Relaxed surfaces of CeHf7O16 (P-1)

Miller indices refer to the conventional cell with roughly a = 8.6 Å, b = 8.6 Å, c = 9.6 Å, alpha = 110.4°, beta = 107.4°, gamma = 105.7°. A slab's termination, or an adsorbate's site, needn't be the most stable one. Unless it was free, the lattice is the bulk crystal's, which may come from another functional.

A (11-3) slab (6 Ce, 42 Hf and 96 O atoms), relaxed in r2SCAN:
144
Lattice="13.681 0 0 6.5973 13.1891 0 0 0 24.5269" pbc="T T F"
O 11.545 1.025 7.842
O 15.209 7.775 7.755
O 4.904 1.116 7.893
O 8.198 7.707 7.882
O 11.836 6.773 8.239
O 1.977 0.17 8.285
O 8.638 0.286 8.342
O 13.487 3.641 8.344
O 5.139 6.858 8.344
O 9.94 10.128 8.43
O 16.804 10.121 8.44
O 6.618 3.494 8.479
Ce 13.45 1.277 8.554
O 13.649 10.06 8.716
Hf 6.617 1.278 8.841
O 3.536 3.336 8.844
Hf 9.912 7.817 8.81
Hf 16.882 7.853 8.812
O 10.334 3.324 8.864
O 2.947 5.757 8.927
O 6.841 9.885 8.926
O 6.276 12.254 8.851
Hf 4.954 4.893 9.027
O 9.75 5.74 9.043
Hf 8.334 11.449 8.964
Hf 15.099 11.561 9.031
Hf 11.754 4.889 9.053
Ce 13.64 7.847 9.115
O 13.101 12.405 9.079
Hf 3.497 1.25 9.274
Hf 10.228 1.264 9.349
Hf 8.44 4.187 9.349
Hf 15.307 4.222 9.303
Hf 6.787 7.839 9.284
Hf 11.764 10.833 9.318
Hf 18.575 10.78 9.293
O 13.776 5.603 9.847
O 6.964 5.658 9.756
O 10.364 12.286 9.83
O 17.111 12.276 9.821
O 1.526 2.248 9.962
O 8.293 2.203 10.033
O 4.767 8.792 9.992
O 11.584 8.846 10.003
O 12.109 1.607 10.3
O 15.602 8.097 10.335
O 5.356 1.542 10.376
O 8.691 8.073 10.36
O 8.211 11.638 10.924
O 4.672 5.028 10.99
O 11.604 5.094 11.029
O 14.925 11.669 11.013
O 18.746 10.969 11.345
O 8.789 4.379 11.401
O 15.554 4.457 11.378
O 12.033 11.037 11.391
O 3.198 0.967 11.61
O 10.006 0.966 11.6
O 6.522 7.654 11.551
O 13.352 7.559 11.671
Hf 13.546 5.395 11.918
Hf 10.09 11.99 11.898
Hf 16.843 11.964 11.905
Ce 6.689 5.401 11.989
Hf 1.687 2.378 12.119
Hf 4.912 8.919 12.148
Hf 8.512 2.313 12.204
O 13.401 3.367 12.171
Hf 11.835 8.946 12.154
O 16.655 9.919 12.204
O 9.86 9.954 12.19
O 13.97 0.887 12.265
Hf 12.027 1.818 12.323
O 6.569 3.244 12.261
O 10.481 7.4 12.323
O 17.276 7.366 12.337
O 7.138 0.763 12.356
Hf 5.171 1.753 12.408
Hf 8.543 8.4 12.379
Hf 15.302 8.374 12.373
Ce 6.766 11.918 12.538
Hf 3.365 5.33 12.629
Hf 10.293 5.355 12.622
Hf 13.59 11.925 12.609
O 3.66 3.163 12.917
O 10.533 3.164 12.927
O 13.785 9.76 12.855
O 6.933 9.666 12.976
O 15.103 6.282 13.136
O 11.583 12.862 13.149
O 18.347 12.94 13.125
O 8.39 6.351 13.182
O 12.211 5.65 13.514
O 15.532 12.225 13.498
O 8.784 12.291 13.536
O 5.245 5.681 13.603
O 8.431 2.523 14.227
O 1.502 2.588 14.151
O 4.764 9.246 14.167
O 11.534 9.222 14.192
O 12.246 1.928 14.494
O 8.688 8.527 14.535
O 15.553 8.473 14.524
O 5.332 1.883 14.565
O 3.092 5.033 14.697
O 10.025 5.043 14.706
O 13.36 11.717 14.68
O 6.491 11.661 14.771
Hf 10.311 2.867 15.177
Hf 8.561 6.539 15.234
Hf 15.372 6.487 15.209
Hf 6.669 9.48 15.243
Hf 11.83 13.098 15.224
Hf 18.697 13.132 15.178
Hf 3.361 2.881 15.253
O 14.035 4.915 15.448
Ce 13.497 9.473 15.412
Hf 12.038 5.759 15.496
O 17.386 11.579 15.484
Hf 8.502 12.426 15.5
Hf 15.383 12.43 15.474
Hf 5.122 5.87 15.562
O 6.614 7.435 15.601
O 10.508 11.562 15.6
O 3.322 0.795 15.683
O 10.205 0.806 15.663
Hf 13.922 2.852 15.686
O 7.18 5.066 15.676
Hf 10.255 9.467 15.715
Hf 17.224 9.503 15.717
O 13.487 7.26 15.811
O 13.921 0.637 16.048
Ce 7.089 2.853 15.973
O 10.332 7.198 16.087
O 17.197 7.191 16.097
O 7.052 0.49 16.183
O 11.901 3.845 16.185
O 4.881 3.96 16.242
O 8.317 10.461 16.183
O 15.3 10.546 16.288
O 1.954 3.014 16.634
O 5.258 9.613 16.644
O 8.994 3.106 16.685
O 11.928 9.545 16.771

A (11-3) slab with OH added as an adsorbate (6 Ce, 1 H, 42 Hf and 97 O atoms, net moment 0.6 μB), relaxed in r2SCAN with the first 72 atoms held:
146
Lattice="13.681 0 0 6.5973 13.1891 0 0 0 24.5269" pbc="T T F"
O 15.209 7.775 6.505
O 11.545 1.025 6.592
O 4.904 1.116 6.643
O 8.198 7.707 6.632
O 1.977 0.17 7.035
O 11.836 6.773 6.989
O 8.638 0.286 7.092
O 13.487 3.641 7.094
O 5.139 6.858 7.094
O 6.618 3.494 7.229
O 9.94 10.128 7.18
O 16.804 10.121 7.19
Ce 13.45 1.277 7.304
O 13.649 10.06 7.466
Hf 6.617 1.278 7.591
O 3.536 3.336 7.594
O 10.334 3.324 7.614
Hf 9.912 7.817 7.56
Hf 16.882 7.853 7.562
O 6.276 12.254 7.601
O 2.947 5.757 7.677
O 6.841 9.885 7.676
Hf 8.334 11.449 7.714
Hf 4.954 4.893 7.777
Hf 11.754 4.889 7.803
O 9.75 5.74 7.793
Hf 15.099 11.561 7.781
O 13.101 12.405 7.829
Ce 13.64 7.847 7.865
Hf 3.497 1.25 8.024
Hf 6.787 7.839 8.034
Hf 18.575 10.78 8.043
Hf 10.228 1.264 8.099
Hf 8.44 4.187 8.099
Hf 15.307 4.222 8.053
Hf 11.764 10.833 8.068
O 6.964 5.658 8.506
O 13.776 5.603 8.597
O 10.364 12.286 8.58
O 17.111 12.276 8.571
O 1.526 2.248 8.712
O 4.767 8.792 8.742
O 8.293 2.203 8.783
O 11.584 8.846 8.753
O 5.356 1.542 9.126
O 12.109 1.607 9.05
O 8.691 8.073 9.11
O 15.602 8.097 9.085
O 4.672 5.028 9.74
O 8.211 11.638 9.674
O 11.604 5.094 9.779
O 14.925 11.669 9.763
O 15.554 4.457 10.128
O 12.033 11.037 10.141
O 18.746 10.969 10.095
O 8.789 4.379 10.151
O 10.006 0.966 10.35
O 6.522 7.654 10.301
O 3.198 0.967 10.36
O 13.352 7.559 10.421
Hf 10.09 11.99 10.648
Ce 6.689 5.401 10.739
Hf 13.546 5.395 10.668
Hf 16.843 11.964 10.655
Hf 1.687 2.378 10.869
O 13.401 3.367 10.921
Hf 4.912 8.919 10.898
Hf 11.835 8.946 10.904
O 9.86 9.954 10.94
Hf 8.512 2.313 10.954
O 6.569 3.244 11.011
O 16.655 9.919 10.954
O 13.972 0.907 11.036
O 7.126 0.766 11.116
Hf 12.027 1.832 11.071
O 10.488 7.396 11.112
O 17.287 7.372 11.09
Hf 15.305 8.347 11.127
Hf 8.535 8.405 11.113
Hf 5.18 1.749 11.174
Ce 6.756 11.93 11.26
Hf 13.599 11.923 11.347
Hf 3.338 5.347 11.415
Hf 10.289 5.341 11.362
O 13.791 9.752 11.621
O 3.653 3.163 11.71
O 10.503 3.17 11.696
O 6.96 9.653 11.748
O 15.105 6.279 11.887
O 11.585 12.827 11.939
O 18.327 12.965 11.857
O 8.378 6.386 11.96
O 12.196 5.481 12.225
O 15.552 12.254 12.227
O 8.82 12.263 12.343
O 5.225 5.677 12.353
O 1.495 2.572 12.921
O 4.788 9.306 12.921
O 11.523 9.328 12.943
O 8.411 2.536 12.983
O 12.245 1.943 13.222
O 15.619 8.527 13.249
O 5.317 1.876 13.351
O 8.706 8.567 13.358
O 13.451 11.738 13.406
O 3.077 5.061 13.518
O 10.031 5.108 13.498
O 6.428 11.722 13.512
Hf 10.298 2.877 13.935
Hf 18.633 13.156 13.892
Hf 3.384 2.883 14.001
Hf 8.482 6.538 13.971
O 13.293 7.311 13.966
Hf 6.634 9.535 13.968
Hf 11.921 13.045 14.031
Hf 15.371 6.584 14.12
Ce 13.598 9.453 14.121
Hf 12.104 5.695 14.178
O 17.371 11.598 14.203
Hf 15.39 12.441 14.206
Hf 8.303 12.638 14.241
Hf 5.109 5.871 14.298
O 6.614 7.475 14.313
Hf 10.151 9.701 14.332
O 3.343 0.658 14.439
O 10.184 0.838 14.418
O 14.061 4.959 14.356
O 7.171 5.093 14.405
Hf 13.921 2.879 14.454
Hf 17.217 9.501 14.477
Ce 7.076 2.85 14.725
O 13.839 0.689 14.846
O 3.678 7.269 14.786
O 8.369 10.714 14.846
O 11.142 11.345 14.835
O 11.923 3.782 14.931
O 7.075 0.493 14.96
O 4.886 3.948 15.008
O 10.43 7.012 14.954
O 15.321 10.583 15.05
O 1.972 2.934 15.389
O 8.982 3.141 15.436
O 5.282 9.677 15.393
O 10.686 8.285 15.663
O 14.897 7.636 15.844
H 15.559 7.721 16.535

A (11-3) slab with OH added as an adsorbate (6 Ce, 1 H, 42 Hf and 97 O atoms, net moment 0.2 μB), relaxed in r2SCAN with the first 72 atoms held:
146
Lattice="13.681 0 0 6.5973 13.1891 0 0 0 24.5269" pbc="T T F"
O 15.209 7.775 6.505
O 11.545 1.025 6.592
O 4.904 1.116 6.643
O 8.198 7.707 6.632
O 1.977 0.17 7.035
O 11.836 6.773 6.989
O 8.638 0.286 7.092
O 13.487 3.641 7.094
O 5.139 6.858 7.094
O 6.618 3.494 7.229
O 9.94 10.128 7.18
O 16.804 10.121 7.19
Ce 13.45 1.277 7.304
O 13.649 10.06 7.466
Hf 6.617 1.278 7.591
O 3.536 3.336 7.594
O 10.334 3.324 7.614
Hf 9.912 7.817 7.56
Hf 16.882 7.853 7.562
O 6.276 12.254 7.601
O 2.947 5.757 7.677
O 6.841 9.885 7.676
Hf 8.334 11.449 7.714
Hf 4.954 4.893 7.777
Hf 11.754 4.889 7.803
O 9.75 5.74 7.793
Hf 15.099 11.561 7.781
O 13.101 12.405 7.829
Ce 13.64 7.847 7.865
Hf 3.497 1.25 8.024
Hf 6.787 7.839 8.034
Hf 18.575 10.78 8.043
Hf 10.228 1.264 8.099
Hf 8.44 4.187 8.099
Hf 15.307 4.222 8.053
Hf 11.764 10.833 8.068
O 6.964 5.658 8.506
O 13.776 5.603 8.597
O 10.364 12.286 8.58
O 17.111 12.276 8.571
O 1.526 2.248 8.712
O 4.767 8.792 8.742
O 8.293 2.203 8.783
O 11.584 8.846 8.753
O 5.356 1.542 9.126
O 12.109 1.607 9.05
O 8.691 8.073 9.11
O 15.602 8.097 9.085
O 4.672 5.028 9.74
O 8.211 11.638 9.674
O 11.604 5.094 9.779
O 14.925 11.669 9.763
O 15.554 4.457 10.128
O 12.033 11.037 10.141
O 18.746 10.969 10.095
O 8.789 4.379 10.151
O 10.006 0.966 10.35
O 6.522 7.654 10.301
O 3.198 0.967 10.36
O 13.352 7.559 10.421
Hf 10.09 11.99 10.648
Ce 6.689 5.401 10.739
Hf 13.546 5.395 10.668
Hf 16.843 11.964 10.655
Hf 1.687 2.378 10.869
O 13.401 3.367 10.921
Hf 4.912 8.919 10.898
Hf 11.835 8.946 10.904
O 9.86 9.954 10.94
Hf 8.512 2.313 10.954
O 6.569 3.244 11.011
O 16.655 9.919 10.954
O 13.966 0.901 11.019
O 7.139 0.763 11.105
Hf 5.173 1.765 11.15
Hf 12.031 1.815 11.069
O 10.482 7.398 11.077
O 17.274 7.374 11.079
Hf 8.551 8.386 11.13
Hf 15.305 8.372 11.111
Ce 6.762 11.92 11.282
Hf 3.37 5.333 11.37
Hf 10.295 5.347 11.367
Hf 13.588 11.931 11.355
O 13.787 9.76 11.608
O 3.662 3.171 11.672
O 10.53 3.164 11.679
O 6.973 9.62 11.796
O 15.107 6.286 11.883
O 11.584 12.873 11.898
O 18.323 12.943 11.873
O 8.391 6.368 11.967
O 15.524 12.22 12.247
O 12.22 5.635 12.251
O 8.8 12.302 12.301
O 5.226 5.704 12.358
O 1.514 2.552 12.907
O 4.756 9.253 12.92
O 8.432 2.509 12.983
O 11.546 9.221 12.964
O 12.241 1.909 13.235
O 5.352 1.912 13.313
O 15.542 8.469 13.268
O 10.05 5.05 13.444
O 8.789 8.483 13.412
O 13.35 11.727 13.43
O 3.093 5.041 13.451
O 6.45 11.689 13.519
Hf 10.304 2.847 13.923
Hf 18.67 13.123 13.912
Hf 3.368 2.903 14.006
Hf 8.532 6.475 14
Hf 15.378 6.488 13.956
Hf 6.64 9.49 14.001
Hf 11.855 13.15 13.964
Ce 13.502 9.447 14.107
O 14.069 4.873 14.15
Hf 12.129 5.655 14.235
O 17.363 11.577 14.222
Hf 15.367 12.421 14.222
Hf 8.453 12.528 14.236
Hf 5.1 5.877 14.307
O 3.334 0.837 14.427
O 10.184 0.802 14.422
Hf 13.935 2.812 14.44
O 7.161 5.067 14.379
O 6.622 7.439 14.355
Hf 10.156 9.698 14.438
O 10.525 11.649 14.403
Hf 17.201 9.506 14.465
O 13.494 7.214 14.593
Ce 7.095 2.845 14.741
O 13.918 0.65 14.812
O 17.185 7.203 14.849
O 7.05 0.494 14.946
O 11.946 3.774 14.941
O 8.26 10.571 14.876
O 4.879 3.979 15.008
O 15.286 10.536 15.032
O 10.403 6.808 15.122
O 1.959 3.021 15.391
O 9.013 3.148 15.43
O 5.235 9.622 15.398
O 11.865 9.442 15.679
H 10.526 7.473 15.836
O 10.592 9.175 16.35

A (11-3) slab with OH added as an adsorbate (6 Ce, 1 H, 42 Hf and 97 O atoms, net moment 0.7 μB), relaxed in r2SCAN with the first 72 atoms held:
146
Lattice="13.681 0 0 6.5973 13.1891 0 0 0 24.5269" pbc="T T F"
O 15.209 7.775 6.505
O 11.545 1.025 6.592
O 4.904 1.116 6.643
O 8.198 7.707 6.632
O 1.977 0.17 7.035
O 11.836 6.773 6.989
O 8.638 0.286 7.092
O 13.487 3.641 7.094
O 5.139 6.858 7.094
O 6.618 3.494 7.229
O 9.94 10.128 7.18
O 16.804 10.121 7.19
Ce 13.45 1.277 7.304
O 13.649 10.06 7.466
Hf 6.617 1.278 7.591
O 3.536 3.336 7.594
O 10.334 3.324 7.614
Hf 9.912 7.817 7.56
Hf 16.882 7.853 7.562
O 6.276 12.254 7.601
O 2.947 5.757 7.677
O 6.841 9.885 7.676
Hf 8.334 11.449 7.714
Hf 4.954 4.893 7.777
Hf 11.754 4.889 7.803
O 9.75 5.74 7.793
Hf 15.099 11.561 7.781
O 13.101 12.405 7.829
Ce 13.64 7.847 7.865
Hf 3.497 1.25 8.024
Hf 6.787 7.839 8.034
Hf 18.575 10.78 8.043
Hf 10.228 1.264 8.099
Hf 8.44 4.187 8.099
Hf 15.307 4.222 8.053
Hf 11.764 10.833 8.068
O 6.964 5.658 8.506
O 13.776 5.603 8.597
O 10.364 12.286 8.58
O 17.111 12.276 8.571
O 1.526 2.248 8.712
O 4.767 8.792 8.742
O 8.293 2.203 8.783
O 11.584 8.846 8.753
O 5.356 1.542 9.126
O 12.109 1.607 9.05
O 8.691 8.073 9.11
O 15.602 8.097 9.085
O 4.672 5.028 9.74
O 8.211 11.638 9.674
O 11.604 5.094 9.779
O 14.925 11.669 9.763
O 15.554 4.457 10.128
O 12.033 11.037 10.141
O 18.746 10.969 10.095
O 8.789 4.379 10.151
O 10.006 0.966 10.35
O 6.522 7.654 10.301
O 3.198 0.967 10.36
O 13.352 7.559 10.421
Hf 10.09 11.99 10.648
Ce 6.689 5.401 10.739
Hf 13.546 5.395 10.668
Hf 16.843 11.964 10.655
Hf 1.687 2.378 10.869
O 13.401 3.367 10.921
Hf 4.912 8.919 10.898
Hf 11.835 8.946 10.904
O 9.86 9.954 10.94
Hf 8.512 2.313 10.954
O 6.569 3.244 11.011
O 16.655 9.919 10.954
O 13.979 0.893 10.998
Hf 12.057 1.774 11.048
O 7.157 0.765 11.135
Hf 5.169 1.758 11.15
O 10.476 7.4 11.05
O 17.287 7.361 11.112
Hf 8.531 8.408 11.13
Hf 15.31 8.369 11.128
Hf 10.285 5.384 11.335
Ce 6.744 11.923 11.324
Hf 13.594 11.918 11.344
Hf 3.372 5.314 11.388
O 10.572 3.179 11.614
O 13.787 9.757 11.602
O 3.667 3.159 11.666
O 6.921 9.64 11.763
O 8.392 6.35 11.94
O 15.103 6.275 11.898
O 11.598 12.859 11.886
O 18.342 12.944 11.922
O 12.205 5.659 12.267
O 8.809 12.239 12.273
O 15.533 12.218 12.271
O 5.257 5.647 12.393
O 1.492 2.66 12.916
O 11.543 9.149 12.947
O 4.731 9.336 12.916
O 8.468 2.668 12.967
O 12.191 1.929 13.214
O 5.347 1.874 13.297
O 8.692 8.516 13.286
O 15.553 8.472 13.287
O 10.016 5.029 13.44
O 13.361 11.677 13.418
O 3.091 5.024 13.462
O 6.469 11.61 13.616
Hf 10.459 2.982 13.734
Hf 3.316 2.859 14.005
Hf 8.547 6.53 13.988
Hf 15.382 6.463 13.969
Hf 6.676 9.483 13.996
Hf 11.825 13.071 13.958
Hf 12.251 0 14.101
Hf 12.067 5.808 14.243
Ce 13.491 9.435 14.15
Hf 8.585 12.364 14.218
Hf 15.259 12.387 14.241
O 14.031 4.9 14.273
Hf 5.103 5.875 14.341
O 6.593 7.413 14.311
O 10.573 11.499 14.32
O 0.569 0.629 14.407
O 3.383 0.764 14.448
O 17.354 11.78 14.368
Hf 10.259 9.417 14.477
Hf 17.226 9.581 14.466
O 9.886 0.994 14.58
Ce 7.003 2.814 14.636
Hf 13.893 2.781 14.557
O 7.288 5.044 14.628
O 13.51 7.258 14.588
O 10.323 7.173 14.846
O 17.207 7.185 14.846
O 7.008 0.431 14.943
O 11.841 3.923 14.926
O 4.881 3.94 14.97
O 8.353 10.4 14.957
O 15.289 10.535 15.041
O 9.425 2.159 15.387
O 1.955 2.977 15.429
O 5.238 9.618 15.402
O 11.941 9.489 15.53
O 12.434 1.335 15.768
H 11.654 1.714 16.19

A (11-3) slab with OH added as an adsorbate (6 Ce, 1 H, 42 Hf and 97 O atoms, net moment 0.5 μB), relaxed in r2SCAN with the first 72 atoms held:
146
Lattice="13.681 0 0 6.5973 13.1891 0 0 0 24.5269" pbc="T T F"
O 15.209 7.775 6.505
O 11.545 1.025 6.592
O 4.904 1.116 6.643
O 8.198 7.707 6.632
O 1.977 0.17 7.035
O 11.836 6.773 6.989
O 8.638 0.286 7.092
O 13.487 3.641 7.094
O 5.139 6.858 7.094
O 6.618 3.494 7.229
O 9.94 10.128 7.18
O 16.804 10.121 7.19
Ce 13.45 1.277 7.304
O 13.649 10.06 7.466
Hf 6.617 1.278 7.591
O 3.536 3.336 7.594
O 10.334 3.324 7.614
Hf 9.912 7.817 7.56
Hf 16.882 7.853 7.562
O 6.276 12.254 7.601
O 2.947 5.757 7.677
O 6.841 9.885 7.676
Hf 8.334 11.449 7.714
Hf 4.954 4.893 7.777
Hf 11.754 4.889 7.803
O 9.75 5.74 7.793
Hf 15.099 11.561 7.781
O 13.101 12.405 7.829
Ce 13.64 7.847 7.865
Hf 3.497 1.25 8.024
Hf 6.787 7.839 8.034
Hf 18.575 10.78 8.043
Hf 10.228 1.264 8.099
Hf 8.44 4.187 8.099
Hf 15.307 4.222 8.053
Hf 11.764 10.833 8.068
O 6.964 5.658 8.506
O 13.776 5.603 8.597
O 10.364 12.286 8.58
O 17.111 12.276 8.571
O 1.526 2.248 8.712
O 4.767 8.792 8.742
O 8.293 2.203 8.783
O 11.584 8.846 8.753
O 5.356 1.542 9.126
O 12.109 1.607 9.05
O 8.691 8.073 9.11
O 15.602 8.097 9.085
O 4.672 5.028 9.74
O 8.211 11.638 9.674
O 11.604 5.094 9.779
O 14.925 11.669 9.763
O 15.554 4.457 10.128
O 12.033 11.037 10.141
O 18.746 10.969 10.095
O 8.789 4.379 10.151
O 10.006 0.966 10.35
O 6.522 7.654 10.301
O 3.198 0.967 10.36
O 13.352 7.559 10.421
Hf 10.09 11.99 10.648
Ce 6.689 5.401 10.739
Hf 13.546 5.395 10.668
Hf 16.843 11.964 10.655
Hf 1.687 2.378 10.869
O 13.401 3.367 10.921
Hf 4.912 8.919 10.898
Hf 11.835 8.946 10.904
O 9.86 9.954 10.94
Hf 8.512 2.313 10.954
O 6.569 3.244 11.011
O 16.655 9.919 10.954
O 13.967 0.907 11.025
O 7.141 0.763 11.107
Hf 12.032 1.819 11.074
O 10.485 7.402 11.077
O 17.272 7.367 11.085
Hf 8.527 8.399 11.112
Hf 15.309 8.37 11.115
Hf 5.176 1.758 11.157
Ce 6.763 11.922 11.284
Hf 3.372 5.327 11.376
Hf 10.291 5.355 11.377
Hf 13.59 11.931 11.355
O 13.779 9.755 11.62
O 3.665 3.163 11.673
O 10.533 3.175 11.697
O 6.916 9.645 11.738
O 15.105 6.285 11.885
O 8.401 6.359 11.948
O 11.587 12.859 11.901
O 18.335 12.945 11.883
O 15.532 12.225 12.249
O 12.218 5.635 12.261
O 8.805 12.281 12.307
O 5.23 5.689 12.367
O 1.51 2.58 12.907
O 4.746 9.25 12.922
O 8.436 2.52 12.982
O 11.526 9.206 12.986
O 5.327 1.877 13.321
O 12.249 1.923 13.25
O 8.662 8.544 13.27
O 15.562 8.48 13.272
O 13.368 11.722 13.428
O 3.082 5.025 13.452
O 10.053 5.086 13.496
O 6.486 11.659 13.548
Hf 10.313 2.865 13.938
Hf 18.698 13.127 13.923
Hf 3.368 2.876 14.002
Hf 8.542 6.544 13.994
Hf 15.377 6.483 13.95
Hf 6.634 9.488 13.982
Hf 11.83 13.087 13.976
Ce 13.543 9.479 14.118
O 14.039 4.903 14.195
Hf 12.084 5.728 14.235
O 17.38 11.583 14.232
Hf 15.386 12.443 14.224
Hf 5.116 5.87 14.316
O 6.607 7.442 14.35
Hf 8.505 12.425 14.252
O 3.326 0.777 14.442
O 10.207 0.81 14.426
Hf 13.933 2.824 14.441
O 7.179 5.074 14.44
Hf 10.141 9.425 14.424
O 10.54 11.522 14.386
O 13.475 7.255 14.515
Hf 17.211 9.509 14.472
Ce 7.087 2.851 14.721
O 13.934 0.638 14.802
O 7.045 0.483 14.946
O 11.92 3.827 14.946
O 17.184 7.188 14.855
O 10.261 7.317 14.899
O 8.309 10.448 14.927
O 4.882 3.958 14.994
O 15.3 10.561 15.058
O 1.963 3.005 15.39
O 8.997 3.112 15.44
O 5.241 9.612 15.403
O 11.743 9.798 15.795
O 12.489 8.825 16.581
H 12.677 9.36 17.364

A (11-3) slab (6 Ce, 42 Hf and 96 O atoms), relaxed in r2SCAN with the first 72 atoms held:
144
Lattice="13.681 0 0 6.5973 13.1891 0 0 0 24.5269" pbc="T T F"
O 15.209 7.775 6.505
O 11.545 1.025 6.592
O 4.904 1.116 6.643
O 8.198 7.707 6.632
O 1.977 0.17 7.035
O 11.836 6.773 6.989
O 8.638 0.286 7.092
O 13.487 3.641 7.094
O 5.139 6.858 7.094
O 6.618 3.494 7.229
O 9.94 10.128 7.18
O 16.804 10.121 7.19
Ce 13.45 1.277 7.304
O 13.649 10.06 7.466
Hf 6.617 1.278 7.591
O 3.536 3.336 7.594
O 10.334 3.324 7.614
Hf 9.912 7.817 7.56
Hf 16.882 7.853 7.562
O 6.276 12.254 7.601
O 2.947 5.757 7.677
O 6.841 9.885 7.676
Hf 8.334 11.449 7.714
Hf 4.954 4.893 7.777
Hf 11.754 4.889 7.803
O 9.75 5.74 7.793
Hf 15.099 11.561 7.781
O 13.101 12.405 7.829
Ce 13.64 7.847 7.865
Hf 3.497 1.25 8.024
Hf 6.787 7.839 8.034
Hf 18.575 10.78 8.043
Hf 10.228 1.264 8.099
Hf 8.44 4.187 8.099
Hf 15.307 4.222 8.053
Hf 11.764 10.833 8.068
O 6.964 5.658 8.506
O 13.776 5.603 8.597
O 10.364 12.286 8.58
O 17.111 12.276 8.571
O 1.526 2.248 8.712
O 4.767 8.792 8.742
O 8.293 2.203 8.783
O 11.584 8.846 8.753
O 5.356 1.542 9.126
O 12.109 1.607 9.05
O 8.691 8.073 9.11
O 15.602 8.097 9.085
O 4.672 5.028 9.74
O 8.211 11.638 9.674
O 11.604 5.094 9.779
O 14.925 11.669 9.763
O 15.554 4.457 10.128
O 12.033 11.037 10.141
O 18.746 10.969 10.095
O 8.789 4.379 10.151
O 10.006 0.966 10.35
O 6.522 7.654 10.301
O 3.198 0.967 10.36
O 13.352 7.559 10.421
Hf 10.09 11.99 10.648
Ce 6.689 5.401 10.739
Hf 13.546 5.395 10.668
Hf 16.843 11.964 10.655
Hf 1.687 2.378 10.869
O 13.401 3.367 10.921
Hf 4.912 8.919 10.898
Hf 11.835 8.946 10.904
O 9.86 9.954 10.94
Hf 8.512 2.313 10.954
O 6.569 3.244 11.011
O 16.655 9.919 10.954
O 13.964 0.916 11.038
O 7.126 0.769 11.113
Hf 12.022 1.828 11.059
O 10.468 7.4 11.071
O 17.271 7.373 11.094
Hf 8.53 8.393 11.104
Hf 15.314 8.363 11.089
Hf 5.18 1.752 11.169
Ce 6.756 11.932 11.258
Hf 13.598 11.947 11.321
Hf 3.375 5.324 11.371
Hf 10.297 5.351 11.373
O 13.772 9.754 11.626
O 3.661 3.165 11.693
O 10.529 3.192 11.693
O 6.935 9.634 11.77
O 15.111 6.291 11.89
O 11.586 12.821 11.936
O 18.318 12.961 11.868
O 8.387 6.38 11.974
O 15.553 12.251 12.229
O 12.226 5.64 12.262
O 5.209 5.694 12.372
O 8.822 12.261 12.354
O 1.527 2.484 12.926
O 4.755 9.26 12.934
O 8.435 2.527 12.985
O 11.533 9.116 12.982
O 12.24 1.938 13.241
O 15.544 8.494 13.267
O 5.281 1.849 13.358
O 8.671 8.549 13.37
O 13.455 11.74 13.373
O 3.075 5.01 13.475
O 10.057 5.118 13.508
O 6.409 11.691 13.538
Hf 18.623 13.147 13.895
Hf 3.39 2.855 14.001
Hf 10.288 2.886 13.951
Hf 8.466 6.512 13.982
Hf 15.385 6.507 13.954
Hf 6.624 9.518 13.961
Ce 13.542 9.506 14.035
Hf 11.913 13.024 14.032
O 14.086 4.895 14.165
Hf 12.149 5.7 14.235
O 17.349 11.578 14.222
Hf 15.38 12.433 14.21
Hf 8.294 12.616 14.245
Hf 5.083 5.861 14.312
O 6.577 7.466 14.338
O 10.176 0.82 14.422
Hf 13.922 2.839 14.429
O 7.136 5.095 14.408
Hf 10.133 9.628 14.357
O 3.355 0.588 14.506
Hf 17.206 9.511 14.48
O 13.502 7.269 14.62
O 13.829 0.669 14.849
Ce 7.082 2.834 14.753
O 11.223 11.233 14.772
O 11.96 3.82 14.947
O 17.178 7.212 14.85
O 8.39 10.694 14.856
O 7.069 0.443 14.964
O 4.852 3.958 15.013
O 10.41 7.01 14.974
O 15.278 10.54 15.048
O 1.964 2.925 15.384
O 9.029 3.164 15.449
O 5.25 9.648 15.397
O 10.591 8.259 15.747
